Relaxed surfaces of ScCaSb (P4/nmm)

Miller indices refer to the conventional cell with roughly a = 4.5 Å, c = 8.1 Å. A slab's termination, or an adsorbate's site, needn't be the most stable one. Unless it was free, the lattice is the bulk crystal's, which may come from another functional.

A (001) slab with O added as an adsorbate (8 Ca, 1 O, 8 Sb and 8 Sc atoms, net moment 3.9 μB), relaxed in RPBE with the first 12 atoms held:
25
Lattice="6.3536 0 0 0 6.4596 0 0 0 29.0717" pbc="T T F"
Ca 0 1.615 6.342
Ca 3.177 4.845 6.342
Sb 3.177 1.615 6.987
Sb 0 4.845 6.987
Sc 1.588 0 9.116
Sc 4.765 0 9.116
Sc 1.588 3.23 9.116
Sc 4.765 3.23 9.116
Sb 0 1.615 11.221
Sb 3.177 4.845 11.221
Ca 3.177 1.615 11.984
Ca 0 4.845 11.984
Ca 6.35 1.611 14.537
Ca 3.174 4.84 14.54
Sb 3.165 1.615 15.364
Sb 0.004 4.832 15.372
Sc 4.791 0.029 17.391
Sc 1.555 3.189 17.443
Sc 1.553 0.026 17.497
Sc 4.788 3.186 17.491
Sb 3.247 4.905 19.26
Sb 6.246 1.511 19.458
Ca 2.866 2.007 20.755
Ca 0.365 4.515 20.751
O 1.732 3.379 21.759

A (001) slab (8 Ca, 8 Sb and 8 Sc atoms, net moment 2.8 μB), relaxed in RPBE with the first 12 atoms held:
24
Lattice="6.3536 0 0 0 6.4596 0 0 0 29.0717" pbc="T T F"
Ca 0 1.615 6.342
Ca 3.177 4.845 6.342
Sb 3.177 1.615 6.987
Sb 0 4.845 6.987
Sc 1.588 0 9.116
Sc 4.765 0 9.116
Sc 1.588 3.23 9.116
Sc 4.765 3.23 9.116
Sb 0 1.615 11.221
Sb 3.177 4.845 11.221
Ca 3.177 1.615 11.984
Ca 0 4.845 11.984
Ca 0.003 1.619 14.574
Ca 3.179 4.847 14.569
Sb 3.18 1.619 15.363
Sb 0.002 4.847 15.366
Sc 1.588 0.004 17.464
Sc 4.767 0.003 17.464
Sc 1.588 3.229 17.462
Sc 4.768 3.23 17.465
Sb 6.352 1.614 19.593
Sb 3.178 4.847 19.581
Ca 3.174 1.618 20.236
Ca 0.004 4.842 20.237
